Relaxed structures: Fm-3m AgBr(100) on Fd-3m Ge(100)

1 cell of AgBr(100) on 1 of Ge(100), with [01-1] along [011]; the film is strained by −1.4% and −1.4% in the plane and +1.7% along its normal. The learned potential PET-MAD placed the film on the substrate, for up to three pairs of terminations. DFT then relaxed up to 6 Å on each side of the interface, with the rest of the substrate held and the rest of the film rigid, and the same atoms of each slab alone.

The interface (8 Ag, 8 Br, 16 Ge and 2 H atoms), relaxed in r2SCAN+rVV10:
34
Lattice="4.0008 0 0 0 4.0008 0 0 0 60.48" pbc="T T F"
H 1.194 2.016 7.469
H 2.812 2.007 7.474
Ge 0.005 2.009 8.414
Ge 0.003 0.008 9.791
Ge 2.004 0.005 11.2
Ge 2.001 2.005 12.621
Ge 0 2 14.038
Ge 0 0 15.452
Ge 2 0 16.867
Ge 2 2 18.281
Ge 0 2 19.696
Ge 0 0 21.11
Ge 2 0 22.525
Ge 2 2 23.939
Ge 4 2.001 25.37
Ge 0.018 0.001 26.801
Ge 2.021 0.001 28.229
Ge 1.799 2.001 29.627
Ag 3.872 2.009 31.252
Br 2.447 0.007 32.498
Ag 2.564 0.024 35.261
Br 0.555 2.023 35.296
Br 2.559 0.027 38.152
Ag 0.559 2.027 38.152
Ag 2.559 0.027 41.07
Br 0.559 2.027 41.07
Br 2.559 0.027 43.988
Ag 0.559 2.027 43.988
Ag 2.559 0.027 46.905
Br 0.559 2.027 46.905
Br 2.559 0.029 49.76
Ag 0.557 2.026 50.037
Ag 2.555 0.047 52.552
Br 0.555 2.048 52.912

The strained slab of Fm-3m AgBr(100) alone (8 Ag and 8 Br atoms), relaxed in r2SCAN+rVV10:
16
Lattice="4.0008 0 0 0 4.0008 0 0 0 34.56" pbc="T T F"
Br 2.539 0.743 6.918
Ag 0.538 2.847 7.415
Ag 2.551 3.98 9.719
Br 0.55 2.007 10.07
Br 2.554 0.042 12.926
Ag 0.554 2.042 12.926
Ag 2.554 0.042 15.844
Br 0.554 2.042 15.844
Br 2.554 0.042 18.761
Ag 0.554 2.042 18.761
Ag 2.554 0.042 21.679
Br 0.554 2.042 21.679
Br 2.554 0.044 24.533
Ag 0.552 2.041 24.811
Ag 2.551 0.062 27.326
Br 0.55 2.063 27.686
